Relaxed structures: Fm-3m AgCl(110) on F-43m SiGe(110)

1 cell of AgCl(110) on 1 of SiGe(110), with [1-10] along [1-10]; the film is strained by +0.5% and +0.5% in the plane and −0.7% along its normal. The learned potential PET-MAD placed the film on the substrate, for up to three pairs of terminations. DFT then relaxed up to 6 Å on each side of the interface, with the rest of the substrate held and the rest of the film rigid, and the same atoms of each slab alone.

The interface (12 Ag, 12 Cl, 12 Ge, 2 H and 12 Si atoms), relaxed in r2SCAN+rVV10:
50
Lattice="3.9106 0 0 0 5.5305 0 0 0 60.48" pbc="T T F"
H 0.014 0.519 7.186
H 1.962 3.64 7.157
Si 0.007 1.399 8.394
Ge 1.963 2.748 8.409
Ge 0.007 0.002 10.329
Si 1.961 4.153 10.328
Si 0.003 1.384 12.281
Ge 1.959 2.767 12.283
Ge 0 0 14.237
Si 1.955 4.148 14.237
Si 0 1.383 16.192
Ge 1.955 2.765 16.192
Ge 0 0 18.148
Si 1.955 4.148 18.148
Si 0 1.383 20.103
Ge 1.955 2.765 20.103
Ge 0 0 22.059
Si 1.955 4.148 22.059
Si 0 1.383 24.014
Ge 1.955 2.765 24.014
Ge 3.908 0.004 25.987
Si 1.952 4.152 25.956
Ge 1.952 2.731 27.873
Si 3.907 1.368 27.975
Si 1.953 4.254 29.683
Ge 3.908 0.033 29.975
Cl 1.948 3.017 31.45
Ag 3.884 0.771 32.354
Ag 1.924 4.405 33.663
Cl 1.943 1.464 34.191
Cl 3.895 4.195 35.756
Ag 3.895 1.478 36.016
Cl 1.938 1.261 37.828
Ag 1.938 4.026 37.828
Ag 3.893 1.261 39.76
Cl 3.893 4.026 39.76
Cl 1.938 1.261 41.691
Ag 1.938 4.026 41.691
Ag 3.893 1.261 43.622
Cl 3.893 4.026 43.622
Cl 1.938 1.261 45.553
Ag 1.938 4.026 45.553
Ag 3.893 1.261 47.485
Cl 3.893 4.026 47.485
Ag 1.934 4.026 49.369
Cl 1.945 1.266 49.457
Cl 3.893 4.036 51.299
Ag 3.901 1.266 51.529
Ag 1.937 4.059 53.075
Cl 1.946 1.291 53.401

The strained slab of Fm-3m AgCl(110) alone (12 Ag and 12 Cl atoms), relaxed in r2SCAN+rVV10:
24
Lattice="3.9106 0 0 0 5.5305 0 0 0 35.84" pbc="T T F"
Cl 1.453 3.374 6.914
Ag 3.577 2.067 7.926
Ag 1.645 3.655 9.445
Cl 2.205 0.713 9.526
Ag 0.116 0.776 11.431
Cl 3.852 3.524 11.431
Cl 1.927 0.742 13.381
Ag 1.927 3.507 13.381
Ag 3.883 0.742 15.312
Cl 3.883 3.507 15.312
Cl 1.927 0.742 17.244
Ag 1.927 3.507 17.244
Ag 3.883 0.742 19.175
Cl 3.883 3.507 19.175
Cl 1.927 0.742 21.106
Ag 1.927 3.507 21.106
Ag 3.883 0.742 23.037
Cl 3.883 3.507 23.037
Ag 1.923 3.506 24.921
Cl 1.935 0.746 25.01
Cl 3.882 3.516 26.851
Ag 3.891 0.747 27.081
Ag 1.926 3.54 28.628
Cl 1.935 0.771 28.953
